Relaxed structures from a DFT study of TaCp adsorbed on Al-terminated Al3Ta(110)

They can include metastable forms and reference structures, such as a clean host or a free molecule. Learned potentials proposed many of the starting structures, and made any amorphous part.

A slab (Al66C5H5Ta19), relaxed in rev-vdW-DF2 with the first 48 atoms held:
95
Lattice="10.8783 0 0 -2.7196 12.8247 0 0 0 25" pbc="T T F"
Al 1.36 2.138 6
Al 4.079 2.138 6
Al 6.799 2.138 6
Al 9.518 2.138 6
Al -1.36 6.412 6
Al 1.36 6.412 6
Al 4.079 6.412 6
Al 6.799 6.412 6
Al -1.36 10.687 6
Al 1.36 10.687 6
Al 4.079 10.687 6
Al 6.799 10.687 6
Al 0 0 7.36
Ta 2.72 0 7.36
Al 5.439 0 7.36
Ta 8.159 0 7.36
Ta 0 4.275 7.36
Al 2.72 4.275 7.36
Ta 5.439 4.275 7.36
Al 8.159 4.275 7.36
Al 0 8.55 7.36
Ta 2.72 8.55 7.36
Al 5.439 8.55 7.36
Ta 8.159 8.55 7.36
Al 1.36 2.138 8.72
Al 4.079 2.138 8.72
Al 6.799 2.138 8.72
Al 9.518 2.138 8.72
Al -1.36 6.412 8.72
Al 1.36 6.412 8.72
Al 4.079 6.412 8.72
Al 6.799 6.412 8.72
Al -1.36 10.687 8.72
Al 1.36 10.687 8.72
Al 4.079 10.687 8.72
Al 6.799 10.687 8.72
Ta 0 0 10.079
Al 2.72 0 10.079
Ta 5.439 0 10.079
Al 8.159 0 10.079
Al 0 4.275 10.079
Ta 2.72 4.275 10.079
Al 5.439 4.275 10.079
Ta 8.159 4.275 10.079
Ta 0 8.55 10.079
Al 2.72 8.55 10.079
Ta 5.439 8.55 10.079
Al 8.159 8.55 10.079
Al 1.361 2.133 11.439
Al 4.081 2.135 11.408
Al 6.798 2.136 11.407
Al 9.516 2.135 11.44
Al 1.362 6.416 11.439
Al 4.081 6.415 11.407
Al 6.797 6.414 11.408
Al 9.517 6.416 11.439
Al -1.36 10.687 11.416
Al 1.358 10.683 11.416
Al 4.079 10.687 11.415
Al 6.799 10.691 11.415
Ta 0.002 4.276 12.633
Ta 2.718 0.007 12.803
Ta 8.157 0.015 12.798
Ta 5.439 4.275 12.795
Ta 2.719 8.535 12.799
Ta 8.158 8.543 12.802
Al -0.001 0.014 13.008
Al 2.707 4.273 12.999
Al 8.174 4.277 13.01
Al 0 8.534 13.012
Al 5.437 8.556 12.999
Al 2.719 12.818 12.998
Al 4.09 2.131 14.052
Al 6.784 2.131 14.051
Al 4.09 6.417 14.051
Al 6.785 6.419 14.052
Al -1.361 10.687 14.058
Al 1.361 10.687 14.058
Al 4.078 10.687 14.053
Al 6.794 10.688 14.057
Al 1.362 2.137 14.166
Al 9.508 2.128 14.169
Al 1.362 6.41 14.161
Al 9.508 6.422 14.169
Ta -0.021 4.276 15.338
H 2.113 3.438 17.447
C 1.104 3.841 17.421
C 9.683 3.984 17.439
C 0.752 5.227 17.377
C -0.68 5.314 17.389
H 1.444 6.064 17.425
H -1.265 6.228 17.438
H -0.167 1.997 17.52
C -0.099 3.08 17.471
H 8.631 3.708 17.458

A slab (Al66C5H5Ta19), relaxed in rev-vdW-DF2 with the first 48 atoms held:
95
Lattice="10.8783 0 0 -2.7196 12.8247 0 0 0 25" pbc="T T F"
Al 1.36 2.138 6
Al 4.079 2.138 6
Al 6.799 2.138 6
Al 9.518 2.138 6
Al -1.36 6.412 6
Al 1.36 6.412 6
Al 4.079 6.412 6
Al 6.799 6.412 6
Al -1.36 10.687 6
Al 1.36 10.687 6
Al 4.079 10.687 6
Al 6.799 10.687 6
Al 0 0 7.36
Ta 2.72 0 7.36
Al 5.439 0 7.36
Ta 8.159 0 7.36
Ta 0 4.275 7.36
Al 2.72 4.275 7.36
Ta 5.439 4.275 7.36
Al 8.159 4.275 7.36
Al 0 8.55 7.36
Ta 2.72 8.55 7.36
Al 5.439 8.55 7.36
Ta 8.159 8.55 7.36
Al 1.36 2.138 8.72
Al 4.079 2.138 8.72
Al 6.799 2.138 8.72
Al 9.518 2.138 8.72
Al -1.36 6.412 8.72
Al 1.36 6.412 8.72
Al 4.079 6.412 8.72
Al 6.799 6.412 8.72
Al -1.36 10.687 8.72
Al 1.36 10.687 8.72
Al 4.079 10.687 8.72
Al 6.799 10.687 8.72
Ta 0 0 10.079
Al 2.72 0 10.079
Ta 5.439 0 10.079
Al 8.159 0 10.079
Al 0 4.275 10.079
Ta 2.72 4.275 10.079
Al 5.439 4.275 10.079
Ta 8.159 4.275 10.079
Ta 0 8.55 10.079
Al 2.72 8.55 10.079
Ta 5.439 8.55 10.079
Al 8.159 8.55 10.079
Al 1.36 2.137 11.409
Al 4.083 2.141 11.415
Al 6.799 2.137 11.417
Al 9.515 2.133 11.415
Al -1.359 6.417 11.407
Al 1.359 6.417 11.408
Al 4.071 6.399 11.447
Al -1.359 10.683 11.408
Al 1.358 10.683 11.407
Al 4.07 10.701 11.45
Al 6.807 10.701 11.449
Al 6.808 6.398 11.451
Al 5.439 8.55 12.703
Ta 2.718 0.006 12.791
Ta 8.159 0.013 12.79
Ta 0.002 4.269 12.791
Ta 5.439 4.262 12.792
Ta 2.709 8.549 12.79
Ta 8.169 8.551 12.79
Al 2.73 4.298 13.025
Al 8.149 4.301 13.024
Al 0 8.55 13.026
Al 2.729 12.799 13.024
Al 8.148 12.8 13.026
Al 1.359 2.137 14.04
Al 4.081 2.137 14.046
Al 6.799 2.137 14.05
Al 9.517 2.137 14.046
Al -1.35 6.417 14.038
Al 1.349 6.414 14.038
Al -1.348 10.686 14.038
Al 1.351 10.684 14.038
Al 4.104 6.451 14.164
Al 6.778 6.455 14.17
Al 4.103 10.645 14.167
Al 6.773 10.642 14.168
Ta 5.433 8.538 15.33
C 4.801 7.46 17.345
C 6.231 7.62 17.338
H 4.264 6.517 17.384
H 6.964 6.821 17.394
C 4.221 8.762 17.408
H 3.156 8.983 17.4
C 6.508 9.026 17.396
H 7.494 9.482 17.427
C 5.266 9.722 17.444
H 5.14 10.801 17.494

A slab (Al66C5H5Ta19), relaxed in rev-vdW-DF2 with the first 48 atoms held:
95
Lattice="10.8783 0 0 -2.7196 12.8247 0 0 0 25" pbc="T T F"
Al 1.36 2.138 6
Al 4.079 2.138 6
Al 6.799 2.138 6
Al 9.518 2.138 6
Al -1.36 6.412 6
Al 1.36 6.412 6
Al 4.079 6.412 6
Al 6.799 6.412 6
Al -1.36 10.687 6
Al 1.36 10.687 6
Al 4.079 10.687 6
Al 6.799 10.687 6
Al 0 0 7.36
Ta 2.72 0 7.36
Al 5.439 0 7.36
Ta 8.159 0 7.36
Ta 0 4.275 7.36
Al 2.72 4.275 7.36
Ta 5.439 4.275 7.36
Al 8.159 4.275 7.36
Al 0 8.55 7.36
Ta 2.72 8.55 7.36
Al 5.439 8.55 7.36
Ta 8.159 8.55 7.36
Al 1.36 2.138 8.72
Al 4.079 2.138 8.72
Al 6.799 2.138 8.72
Al 9.518 2.138 8.72
Al -1.36 6.412 8.72
Al 1.36 6.412 8.72
Al 4.079 6.412 8.72
Al 6.799 6.412 8.72
Al -1.36 10.687 8.72
Al 1.36 10.687 8.72
Al 4.079 10.687 8.72
Al 6.799 10.687 8.72
Ta 0 0 10.079
Al 2.72 0 10.079
Ta 5.439 0 10.079
Al 8.159 0 10.079
Al 0 4.275 10.079
Ta 2.72 4.275 10.079
Al 5.439 4.275 10.079
Ta 8.159 4.275 10.079
Ta 0 8.55 10.079
Al 2.72 8.55 10.079
Ta 5.439 8.55 10.079
Al 8.159 8.55 10.079
Al 1.359 2.137 11.407
Al 4.077 2.136 11.441
Al 6.801 2.132 11.437
Al 9.521 2.135 11.408
Al -1.357 6.415 11.406
Al 1.359 6.413 11.409
Al 4.078 6.415 11.441
Al 6.801 6.417 11.438
Al -1.362 10.687 11.415
Al 1.359 10.692 11.415
Al 4.078 10.687 11.416
Al 6.796 10.683 11.416
Ta 5.447 4.274 12.633
Ta 2.715 0.014 12.797
Ta 8.154 0.008 12.804
Ta 0.001 4.275 12.795
Ta 2.716 8.543 12.801
Ta 8.156 8.534 12.8
Al 5.435 0.015 13.01
Al 2.74 4.277 13.024
Al 8.152 4.273 12.987
Al 5.436 8.535 13.01
Al -0.004 8.556 12.998
Al 8.156 12.818 12.999
Al -1.353 6.416 14.05
Al 1.341 2.131 14.051
Al 9.525 2.133 14.051
Al 1.341 6.42 14.053
Al -1.364 10.687 14.053
Al 1.352 10.688 14.056
Al 4.075 10.687 14.058
Al 6.798 10.688 14.058
Al 4.061 2.119 14.174
Al 6.793 2.147 14.159
Al 4.06 6.433 14.177
Al 6.793 6.401 14.157
Ta 5.378 4.275 15.337
H 7.224 2.886 17.414
C 4.988 3.123 17.43
C 6.357 3.539 17.376
C 6.379 4.972 17.382
C 5.026 5.431 17.441
H 7.267 5.597 17.418
H 4.633 2.098 17.48
H 3.089 4.309 17.483
C 4.177 4.291 17.462
H 4.704 6.468 17.492

A slab (Al66C5H5Ta19), relaxed in rev-vdW-DF2 with the first 48 atoms held:
95
Lattice="10.8783 0 0 -2.7196 12.8247 0 0 0 25" pbc="T T F"
Al 1.36 2.138 6
Al 4.079 2.138 6
Al 6.799 2.138 6
Al 9.518 2.138 6
Al -1.36 6.412 6
Al 1.36 6.412 6
Al 4.079 6.412 6
Al 6.799 6.412 6
Al -1.36 10.687 6
Al 1.36 10.687 6
Al 4.079 10.687 6
Al 6.799 10.687 6
Al 0 0 7.36
Ta 2.72 0 7.36
Al 5.439 0 7.36
Ta 8.159 0 7.36
Ta 0 4.275 7.36
Al 2.72 4.275 7.36
Ta 5.439 4.275 7.36
Al 8.159 4.275 7.36
Al 0 8.55 7.36
Ta 2.72 8.55 7.36
Al 5.439 8.55 7.36
Ta 8.159 8.55 7.36
Al 1.36 2.138 8.72
Al 4.079 2.138 8.72
Al 6.799 2.138 8.72
Al 9.518 2.138 8.72
Al -1.36 6.412 8.72
Al 1.36 6.412 8.72
Al 4.079 6.412 8.72
Al 6.799 6.412 8.72
Al -1.36 10.687 8.72
Al 1.36 10.687 8.72
Al 4.079 10.687 8.72
Al 6.799 10.687 8.72
Ta 0 0 10.079
Al 2.72 0 10.079
Ta 5.439 0 10.079
Al 8.159 0 10.079
Al 0 4.275 10.079
Ta 2.72 4.275 10.079
Al 5.439 4.275 10.079
Ta 8.159 4.275 10.079
Ta 0 8.55 10.079
Al 2.72 8.55 10.079
Ta 5.439 8.55 10.079
Al 8.159 8.55 10.079
Al 1.361 2.142 11.407
Al 4.078 2.142 11.408
Al 6.79 2.124 11.447
Al -1.351 6.426 11.45
Al 1.361 6.408 11.408
Al 4.078 6.408 11.408
Al 6.79 6.427 11.449
Al -1.364 10.683 11.414
Al 1.359 10.687 11.409
Al 4.083 10.691 11.415
Al 6.799 10.688 11.417
Al 9.527 2.123 11.452
Al 8.158 4.275 12.703
Ta 0.01 4.276 12.79
Ta 5.428 4.274 12.79
Ta 2.717 8.555 12.791
Ta 8.158 8.563 12.791
Ta 0.001 12.819 12.791
Ta 5.438 12.812 12.791
Al 5.449 0.023 13.025
Al 10.868 0.027 13.025
Al 2.72 4.275 13.026
Al -0.011 8.525 13.026
Al 5.448 8.525 13.024
Al 1.369 2.141 14.038
Al 4.068 2.138 14.039
Al 1.371 6.411 14.038
Al 4.07 6.409 14.038
Al -1.362 10.687 14.046
Al 1.359 10.687 14.04
Al 4.081 10.687 14.046
Al 6.798 10.688 14.05
Al 6.824 2.177 14.163
Al 9.496 2.184 14.173
Al 6.821 6.373 14.165
Al 9.493 6.368 14.17
Ta 8.145 4.276 15.331
H 7.361 2.098 17.436
H 9.945 2.911 17.425
C 7.706 3.127 17.396
C 9.073 3.555 17.368
H 5.797 4.293 17.387
C 6.885 4.286 17.411
C 9.081 4.992 17.367
C 7.72 5.435 17.395
H -0.918 5.627 17.421
H 7.386 6.469 17.433

A slab (Al66C5H5Ta19), relaxed in rev-vdW-DF2 with the first 48 atoms held:
95
Lattice="10.8783 0 0 -2.7196 12.8247 0 0 0 25" pbc="T T F"
Al 1.36 2.138 6
Al 4.079 2.138 6
Al 6.799 2.138 6
Al 9.518 2.138 6
Al -1.36 6.412 6
Al 1.36 6.412 6
Al 4.079 6.412 6
Al 6.799 6.412 6
Al -1.36 10.687 6
Al 1.36 10.687 6
Al 4.079 10.687 6
Al 6.799 10.687 6
Al 0 0 7.36
Ta 2.72 0 7.36
Al 5.439 0 7.36
Ta 8.159 0 7.36
Ta 0 4.275 7.36
Al 2.72 4.275 7.36
Ta 5.439 4.275 7.36
Al 8.159 4.275 7.36
Al 0 8.55 7.36
Ta 2.72 8.55 7.36
Al 5.439 8.55 7.36
Ta 8.159 8.55 7.36
Al 1.36 2.138 8.72
Al 4.079 2.138 8.72
Al 6.799 2.138 8.72
Al 9.518 2.138 8.72
Al -1.36 6.412 8.72
Al 1.36 6.412 8.72
Al 4.079 6.412 8.72
Al 6.799 6.412 8.72
Al -1.36 10.687 8.72
Al 1.36 10.687 8.72
Al 4.079 10.687 8.72
Al 6.799 10.687 8.72
Ta 0 0 10.079
Al 2.72 0 10.079
Ta 5.439 0 10.079
Al 8.159 0 10.079
Al 0 4.275 10.079
Ta 2.72 4.275 10.079
Al 5.439 4.275 10.079
Ta 8.159 4.275 10.079
Ta 0 8.55 10.079
Al 2.72 8.55 10.079
Ta 5.439 8.55 10.079
Al 8.159 8.55 10.079
Al 1.351 2.124 11.449
Al 4.089 2.123 11.449
Al 6.8 2.142 11.408
Al 9.518 2.142 11.408
Al 4.088 6.426 11.447
Al 6.8 6.408 11.408
Al 9.517 6.408 11.407
Al -1.356 10.691 11.415
Al 1.36 10.687 11.417
Al 4.076 10.683 11.415
Al 6.799 10.688 11.409
Al 1.351 6.427 11.451
Al 2.72 4.276 12.703
Ta -0.01 4.274 12.79
Ta 5.45 4.277 12.79
Ta 2.72 8.563 12.79
Ta 8.158 8.556 12.791
Ta 0 12.812 12.792
Ta 5.442 12.819 12.791
Al 0.011 0.025 13.025
Al 5.43 0.025 13.024
Al 8.159 4.275 13.026
Al 0.01 8.524 13.025
Al 5.429 8.527 13.026
Al 6.809 2.142 14.039
Al 9.507 2.139 14.038
Al 6.81 6.412 14.038
Al 9.509 6.409 14.038
Al -1.358 10.687 14.046
Al 4.078 10.688 14.046
Al 6.799 10.688 14.04
Al 1.36 10.687 14.05
Al 1.384 2.182 14.169
Al 4.058 2.178 14.166
Al 1.383 6.367 14.171
Al 4.054 6.372 14.163
Ta 2.73 4.268 15.33
C 1.899 3.403 17.347
H 3.807 2.204 17.399
H 1.127 2.642 17.405
C 3.317 3.172 17.36
C 3.963 4.441 17.409
H 5.038 4.608 17.393
C 1.691 4.822 17.388
H 0.73 5.327 17.425
C 2.969 5.455 17.431
H 3.15 6.526 17.474
